Relaxed structures from a DFT study of interstitial H near the interface of pseudomorphic Si0.5Ge0.5 on Si(001)

They can include metastable forms and reference structures, such as a clean host or a free molecule. Learned potentials proposed many of the starting structures, and made any amorphous part.

A periodic cell (Ge120HSi360, charge -1), relaxed in HSE06:
481
Lattice="12.174 12.174 0 -12.174 12.174 0 0 0 33.1968" pbc="T T T"
Si -0.583 1.816 0.677
Ge -1.831 5.469 0.668
Ge 1.832 6.667 0.717
Si -6.711 7.968 0.689
Si 5.462 7.968 0.687
Ge -3.06 9.16 0.7
Ge 9.116 9.162 0.704
Ge 0.627 10.309 0.7
Si -7.907 11.574 0.727
Si 4.268 11.572 0.726
Ge -4.268 12.771 0.691
Ge 7.911 12.767 0.69
Si -0.584 13.992 0.676
Si -9.131 15.193 0.734
Si 3.044 15.195 0.734
Si -5.503 16.441 0.671
Si 6.672 16.44 0.671
Ge -1.831 17.645 0.669
Ge 1.833 18.843 0.719
Ge 0.627 22.484 0.702
Ge -1.178 3.626 2.101
Si 2.412 4.813 2.113
Ge -6.103 6.111 2.052
Ge 6.071 6.112 2.05
Ge -2.389 7.316 2.13
Si 1.227 8.495 2.124
Si -7.281 9.767 2.095
Si 4.894 9.765 2.097
Si -3.699 10.959 2.123
Si 8.479 10.961 2.129
Ge -12.15 12.193 2.115
Ge 0.025 12.194 2.112
Si -8.524 13.38 2.114
Si 3.653 13.38 2.111
Ge -4.926 14.629 2.109
Ge 7.252 14.625 2.105
Ge -1.178 15.801 2.101
Si 2.412 16.988 2.114
Ge -2.388 19.492 2.133
Si 1.227 20.67 2.127
Si 0.626 4.254 3.523
Ge 4.228 5.474 3.5
Ge -4.278 6.73 3.528
Si -0.537 7.876 3.519
Ge -9.116 9.155 3.507
Ge 3.056 9.152 3.508
Si -5.494 10.365 3.511
Si 6.682 10.36 3.513
Ge -1.86 11.55 3.503
Ge 10.317 11.55 3.514
Si -10.311 12.784 3.519
Si 1.865 12.79 3.514
Si -6.733 13.965 3.517
Si 5.449 13.959 3.512
Ge -3.05 15.218 3.525
Ge 9.126 15.215 3.525
Si 0.625 16.433 3.522
Ge 4.228 17.65 3.502
Ge -4.281 18.906 3.526
Si -0.537 20.053 3.523
Ge 1.221 2.423 4.947
Si 0.025 6.062 4.887
Si 3.646 7.307 4.899
Si -4.892 8.565 4.896
Si 7.29 8.566 4.9
Ge -1.181 9.698 4.905
Si -9.714 11.001 4.912
Si 2.467 11.007 4.904
Si -6.096 12.174 4.898
Si 6.082 12.169 4.898
Ge 1.224 14.602 4.942
Ge -7.314 15.792 4.945
Ge 4.869 15.785 4.934
Si 0.024 18.239 4.89
Si 3.644 19.486 4.898
Ge -1.181 21.872 4.917
Ge -3.679 4.874 4.967
Ge -2.454 13.377 4.985
Ge 9.722 13.383 4.995
Ge -3.68 17.053 4.965
Ge -1.779 5.476 6.349
Ge 1.844 6.66 6.312
Ge -6.703 7.905 6.29
Ge 5.473 7.905 6.286
Ge -3.055 9.091 6.322
Ge 0.643 10.424 6.333
Si -7.909 11.6 6.273
Si 4.267 11.601 6.276
Si -4.33 12.793 6.329
Si 7.847 12.786 6.331
Ge -1.79 17.671 6.347
Ge 1.841 18.858 6.31
Ge -3.047 21.247 6.337
Si -0.6 1.808 6.382
Si 3.035 3.055 6.368
Si -0.604 13.981 6.365
Si 3.048 15.226 6.354
Si -5.49 16.393 6.355
Si 6.683 16.392 6.356
Ge 0.648 22.573 6.354
Si -1.184 3.622 7.726
Si 2.463 4.85 7.749
Ge 1.204 8.526 7.735
Ge -7.33 9.782 7.697
Ge 4.853 9.78 7.697
Ge -3.627 10.99 7.723
Ge 8.556 10.983 7.723
Ge -8.519 13.388 7.746
Ge 3.651 13.388 7.745
Si -4.909 14.592 7.72
Si 7.259 14.586 7.715
Si -1.191 15.8 7.689
Si 2.479 17.032 7.708
Si 0.004 0.03 7.789
Si -2.455 7.279 7.757
Si 0.012 12.216 7.785
Ge -6.092 18.228 7.751
Ge 6.076 18.226 7.755
Si -2.408 19.467 7.796
Ge 1.139 20.669 7.781
Si -4.253 6.693 9.123
Ge -5.479 10.37 9.15
Si -1.793 11.555 9.137
Si -6.689 14.039 9.146
Si 5.48 14.044 9.143
Ge -3.038 15.198 9.078
Ge 9.127 15.181 9.078
Ge 0.652 16.372 9.07
Si -4.246 18.878 9.107
Ge 0.628 4.239 9.158
Si 4.247 5.438 9.151
Ge -0.648 7.907 9.181
Ge 3.039 9.145 9.179
Ge -9.158 9.157 9.158
Ge 6.701 10.372 9.15
Si 10.389 11.518 9.151
Si -10.358 12.794 9.162
Si 1.819 12.792 9.17
Si 4.236 17.621 9.152
Ge -0.598 19.882 9.317
Ge -3.659 4.868 10.515
Si -9.778 10.997 10.534
Si 2.407 10.994 10.527
Ge 9.739 13.34 10.545
Si -7.348 15.809 10.538
Si 4.83 15.817 10.534
Ge -3.68 17.057 10.508
Si -1.247 21.864 10.522
Si 1.262 2.415 10.573
Si 0.037 6.08 10.561
Ge 3.665 7.257 10.581
Ge -4.85 8.502 10.566
Ge 7.317 8.498 10.563
Si -1.255 9.762 10.551
Ge -6.067 12.239 10.579
Ge 6.106 12.243 10.574
Ge -2.434 13.36 10.551
Si 1.263 14.605 10.56
Ge 3.676 19.466 10.57
Si 0.16 17.886 10.829
H 0.582 16.605 11.734
Ge -1.804 5.498 11.944
Si 9.13 9.203 11.948
Ge 0.589 10.375 11.934
Ge -7.966 11.605 11.949
Ge 4.211 11.612 11.949
Ge 0.564 22.546 11.922
Ge -0.578 1.808 11.97
Si 3.046 3.049 11.96
Si 1.823 6.638 11.967
Si -6.672 7.888 11.968
Si 5.495 7.886 11.968
Si -3.042 9.195 11.958
Si -4.238 12.8 12.01
Si 7.934 12.801 12.009
Ge -0.573 14.002 11.967
Si 3.044 15.242 11.951
Ge -5.515 16.392 11.954
Ge 6.662 16.402 11.954
Ge -1.877 17.677 11.99
Si 1.89 18.862 12.012
Ge 1.218 8.49 13.335
Ge -7.288 9.73 13.34
Ge 4.887 9.733 13.335
Si 3.646 13.452 13.342
Ge 1.225 20.696 13.347
Ge -1.218 3.659 13.409
Si 2.433 4.849 13.364
Ge 6.057 6.078 13.414
Ge -2.482 7.349 13.363
Si -3.611 10.989 13.357
Si 8.558 10.988 13.353
Si -0.021 12.167 13.378
Si 12.152 12.155 13.383
Si -8.532 13.433 13.354
Si -4.843 14.599 13.384
Si 7.331 14.604 13.376
Ge -1.25 15.831 13.422
Si 2.45 17.04 13.367
Ge 6.053 18.253 13.418
Ge -2.509 19.547 13.377
Ge -10.353 12.79 14.744
Ge 1.825 12.805 14.735
Si 0.631 16.46 14.738
Si 0.636 4.277 14.761
Si 4.211 5.455 14.796
Si -4.266 6.668 14.789
Ge -0.631 7.953 14.803
Ge 3.064 9.082 14.792
Ge -5.438 10.384 14.768
Ge 6.734 10.383 14.769
Si -1.815 11.564 14.758
Si 10.352 11.561 14.757
Ge -6.698 14.007 14.776
Ge 5.479 14.012 14.776
Si -3.086 15.227 14.803
Si 9.097 15.243 14.779
Si 4.218 17.617 14.814
Si -4.276 18.846 14.806
Ge -0.631 20.127 14.799
Ge 3.068 21.26 14.807
Ge 1.219 2.468 16.194
Si -3.659 4.869 16.168
Ge 0.011 6.073 16.194
Si 3.652 7.253 16.198
Ge -4.858 8.498 16.193
Ge 7.306 8.501 16.203
Si -1.232 9.793 16.189
Ge -9.728 10.959 16.212
Ge 2.44 10.962 16.194
Si -6.091 12.181 16.199
Si 6.082 12.183 16.195
Ge -2.458 13.386 16.174
Ge 9.722 13.396 16.16
Ge 1.216 14.659 16.183
Si -7.312 15.849 16.179
Si 4.876 15.846 16.191
Si -3.666 17.04 16.174
Ge 0.011 18.244 16.188
Si 3.66 19.424 16.202
Si -1.232 21.963 16.188
Si -5.488 16.449 17.543
Si 6.699 16.444 17.547
Si -0.622 1.835 17.578
Si -1.854 5.459 17.561
Si 1.847 6.7 17.586
Si -6.718 7.897 17.572
Si 5.447 7.897 17.575
Si -3.019 9.145 17.573
Si 0.581 10.361 17.57
Si -7.883 11.577 17.586
Si 4.286 11.575 17.576
Si -4.29 12.771 17.577
Si 7.887 12.778 17.567
Si -0.618 14.011 17.574
Si -9.097 15.234 17.575
Si 3.077 15.233 17.571
Si -1.854 17.635 17.558
Si 1.846 18.874 17.583
Si -3.019 21.32 17.573
Si 0.578 22.532 17.574
Si -0.008 0.011 18.932
Si -1.233 3.653 18.934
Si 2.444 4.872 18.939
Si -6.084 6.083 18.927
Si 6.083 6.084 18.929
Si -2.427 7.303 18.917
Si 1.211 8.532 18.922
Si -7.305 9.734 18.928
Si 4.863 9.736 18.926
Si -3.661 10.955 18.934
Si 8.515 10.96 18.928
Si -0.007 12.187 18.929
Si -8.51 13.402 18.933
Si 3.661 13.4 18.927
Si -4.88 14.619 18.913
Si 7.3 14.617 18.916
Si -1.233 15.828 18.931
Si 2.445 17.046 18.936
Si -2.428 19.476 18.916
Si 1.211 20.702 18.923
Si 0.605 4.262 20.283
Si 4.265 5.48 20.299
Si -4.257 6.7 20.28
Si -0.607 7.907 20.285
Si -9.137 9.139 20.284
Si 3.034 9.142 20.286
Si -5.481 10.338 20.293
Si 6.692 10.341 20.285
Si -1.833 11.573 20.287
Si 10.34 11.572 20.289
Si -10.347 12.79 20.282
Si 1.827 12.789 20.281
Si -6.691 14.011 20.293
Si 5.482 14.008 20.288
Si -3.056 15.219 20.285
Si 9.12 15.216 20.291
Si 0.606 16.436 20.28
Si 4.268 17.653 20.295
Si -4.259 18.875 20.278
Si -0.607 20.08 20.285
Si 1.214 2.438 21.643
Si -3.654 4.874 21.643
Si 0.002 6.086 21.647
Si 3.65 7.313 21.644
Si -4.868 8.518 21.65
Si 7.305 8.52 21.646
Si -1.221 9.739 21.638
Si -9.742 10.964 21.644
Si 2.43 10.965 21.645
Si -6.087 12.175 21.642
Si 6.086 12.175 21.64
Si -2.444 13.395 21.647
Si 1.214 14.612 21.641
Si -3.655 17.049 21.642
Si 0.003 18.259 21.646
Si 3.652 19.485 21.642
Si -1.221 21.912 21.638
Si 9.732 13.393 21.651
Si -7.303 15.83 21.657
Si 4.872 15.828 21.653
Si -0.611 1.828 23.004
Si 3.039 3.046 23.005
Si -1.826 5.478 23.003
Si 1.826 6.699 23.005
Si -6.697 7.913 23.005
Si 5.477 7.916 23.003
Si -3.042 9.13 23.005
Si 9.131 9.13 23.003
Si 0.603 10.351 23.001
Si -7.914 11.57 23.001
Si 4.26 11.57 23.001
Si -4.264 12.781 23.007
Si 7.908 12.78 23.006
Si -0.613 14.003 23.001
Si 3.04 15.22 23.002
Si -5.476 16.44 23.009
Si 6.697 16.438 23.008
Si -1.827 17.652 23.002
Si 1.828 18.871 23.003
Si 0.604 22.524 22.999
Si -1.218 3.654 24.363
Si 2.434 4.872 24.363
Si -6.089 6.088 24.366
Si 6.086 6.091 24.365
Si -2.434 7.304 24.364
Si 1.213 8.525 24.36
Si -7.305 9.742 24.359
Si 4.869 9.743 24.359
Si -3.653 10.956 24.364
Si 8.52 10.955 24.363
Si -0.006 12.177 24.361
Si 12.17 12.175 24.362
Si -8.524 13.394 24.361
Si 3.65 13.395 24.36
Si -4.869 14.61 24.364
Si 7.305 14.609 24.363
Si -1.219 15.828 24.363
Si 2.434 17.045 24.362
Si -2.434 19.478 24.362
Si 1.215 20.698 24.359
Si -3.043 3.041 25.723
Si 0.607 4.266 25.722
Si 4.26 5.478 25.722
Si -4.26 6.694 25.723
Si -0.61 7.916 25.724
Si -9.132 9.132 25.716
Si 3.042 9.133 25.716
Si -5.481 10.346 25.72
Si 6.693 10.346 25.721
Si -1.829 11.567 25.724
Si 10.345 11.566 25.723
Si -10.35 12.786 25.718
Si 1.823 12.787 25.717
Si -6.697 14.001 25.719
Si 5.477 14.001 25.719
Si -3.042 15.216 25.723
Si 0.607 16.44 25.721
Si 4.259 17.65 25.722
Si -4.26 18.869 25.723
Si -0.61 20.089 25.722
Si 1.218 2.44 27.078
Si -3.653 4.866 27.082
Si -0.002 6.091 27.084
Si 3.647 7.305 27.075
Si -4.872 8.52 27.08
Si 7.303 8.52 27.08
Si -1.221 9.742 27.083
Si -9.739 10.96 27.073
Si 2.434 10.96 27.073
Si -6.089 12.174 27.076
Si 6.085 12.174 27.076
Si -2.435 13.392 27.085
Si 9.739 13.391 27.084
Si 1.218 14.614 27.078
Si -7.303 15.825 27.08
Si 4.87 15.824 27.08
Si -3.652 17.041 27.082
Si -0.001 18.265 27.083
Si 3.647 19.479 27.074
Si -1.22 21.915 27.083
Si -0.604 1.827 28.439
Si 3.045 3.046 28.438
Si -1.827 5.477 28.442
Si 1.826 6.701 28.441
Si -6.7 7.906 28.432
Si 5.474 7.906 28.432
Si -3.049 9.132 28.442
Si 9.125 9.132 28.442
Si 0.611 10.354 28.434
Si -7.915 11.566 28.433
Si 4.258 11.566 28.433
Si -4.267 12.782 28.438
Si 7.908 12.782 28.438
Si -0.605 14.002 28.44
Si 3.044 15.22 28.438
Si -5.478 16.429 28.442
Si 6.696 16.428 28.442
Si -1.827 17.651 28.442
Si 1.826 18.875 28.441
Si 0.612 22.527 28.434
Si -1.214 3.65 29.801
Si 2.44 4.874 29.798
Si 6.079 6.081 29.796
Si -2.445 7.302 29.797
Si 1.218 8.532 29.795
Si -7.307 9.734 29.784
Si 4.867 9.734 29.783
Si -3.657 10.961 29.8
Si 8.518 10.961 29.8
Si -12.161 12.177 29.797
Si 0.012 12.178 29.798
Si -8.524 13.392 29.794
Si 3.65 13.391 29.795
Si -4.875 14.602 29.805
Si 7.299 14.601 29.805
Si -1.214 15.825 29.801
Si 2.44 17.048 29.798
Si 6.078 18.254 29.795
Si -2.445 19.476 29.798
Si 1.218 20.706 29.796
Si -0.614 7.918 31.142
Si -5.492 10.348 31.149
Si 6.683 10.347 31.148
Si -1.819 11.573 31.146
Si 10.357 11.572 31.145
Si -0.613 20.092 31.143
Si 0.621 4.253 31.155
Si 4.26 5.479 31.169
Si -4.277 6.693 31.155
Si -9.124 9.133 31.155
Si 3.049 9.133 31.154
Si -10.336 12.779 31.169
Si 1.838 12.779 31.169
Si -6.71 14.002 31.164
Si 5.465 14.001 31.165
Si -3.043 15.21 31.155
Si 9.132 15.209 31.155
Si 0.621 16.428 31.155
Si 4.26 17.653 31.17
Si -4.276 18.869 31.156
Si 1.238 2.433 32.531
Si -3.69 4.852 32.5
Si 0.006 6.09 32.482
Si 3.668 7.319 32.518
Si -4.898 8.521 32.507
Si 7.277 8.523 32.509
Si -1.219 9.746 32.493
Si -9.7 10.957 32.526
Si 2.475 10.957 32.525
Si -6.12 12.164 32.51
Si 6.056 12.162 32.511
Si -2.406 13.394 32.516
Si 9.77 13.393 32.514
Si 1.238 14.608 32.531
Si -7.33 15.82 32.536
Si 4.845 15.82 32.536
Si -3.689 17.028 32.501
Si 0.006 18.264 32.483
Si 3.668 19.493 32.52
Si -1.219 21.92 32.494
